Relaxed structures from a DFT study of Si3Ge (P-4m2) with Te on 12.5% of the Ge sites (1.5×10²¹ cm⁻³); ordered alloy, periodic array of neutral dopants, at the undoped r2SCAN lattice

They can include metastable forms, forms that only their symmetry keeps from distorting, and reference structures, such as a clean host or a free molecule. Many lattices were held, and may come from another functional.

A doped cell (Ge7Si24Te), relaxed in r2SCAN on the undoped crystal's lattice:
{"group": "I-42m", "cell": {"a": 10.99, "c": 10.985}, "sites": [["Ge", "2b", 0, 0, 0.5], ["Ge", "4c", 0, 0.5, 0], ["Ge", "8i", 0.2479, 0.2479, 0.4976], ["Si", "8i", 0.1245, 0.1245, 0.6274], ["Si", "8i", 0.1383, 0.1383, 0.1424], ["Si", "16j", 0.0022, 0.2527, 0.747], ["Si", "16j", 0.124, 0.3754, 0.8726], ["Te", "2a", 0, 0, 0]]}
